Relaxed point defects in Mn2CuNiS4 (I-42m)

Each is one defect in a periodic cell, named by the atoms that it adds and removes. Nearby atoms may have rearranged, and its site needn't be the most stable one. Unless it was free, the lattice is the bulk crystal's, which may come from another functional.

One Cu vacancy (Cu5Mn12Ni6S24, net moment 41 μB), relaxed in r2SCAN:
47
Lattice="2.682 -8.046 -5.2558 2.682 8.046 -5.2558 8.046 -2.682 5.2558" pbc="T T T"
Mn 5.345 -2.662 -7.906
S 4.065 -4.054 -6.492
S 6.679 -1.309 -6.505
S 4.048 1.316 -6.497
Cu 2.688 -2.691 -5.258
Cu 8.07 -2.659 -5.274
Ni 5.358 -0.006 -5.273
Cu 2.681 2.682 -5.254
Ni 5.362 -5.356 -5.214
Cu 8.043 2.683 -5.237
S 4.075 -6.65 -4.025
S 12.001 -4.093 -4.011
S 6.701 -4.025 -4.034
S 4.049 -1.301 -4.026
S 9.432 -1.297 -4.027
S 6.665 1.302 -4.024
S 4.053 4.053 -4.025
Mn 5.344 -8.023 -2.658
Mn 2.7 -5.387 -2.654
Mn 10.751 -2.698 -2.651
Mn 8.049 -5.358 -2.625
Mn 5.363 -2.68 -2.63
Mn 2.658 -0.02 -2.607
Mn 8.048 -0.003 -2.626
Mn 5.36 2.682 -2.625
S 9.329 -9.332 -1.239
S 6.715 -6.724 -1.235
S 3.999 -4.01 -1.236
S 9.366 -3.982 -1.228
S 1.402 -1.406 -1.243
S 6.736 -1.373 -1.224
S 3.981 1.376 -1.231
S 9.356 1.371 -1.228
S 6.743 3.99 -1.234
Ni 8.056 -8.033 -0.037
Ni 2.683 -2.685 -0.027
Ni 8.048 -2.688 0.01
Cu 5.343 -0.005 -0.003
Ni 8.038 2.672 0.028
S 9.353 -6.73 1.235
S 6.734 -3.996 1.248
S 3.988 -1.384 1.236
S 9.359 -1.37 1.24
S 6.723 1.348 1.237
Mn 5.384 -2.66 2.648
Mn 8.066 -5.348 2.651
Mn 8.029 -0.023 2.654
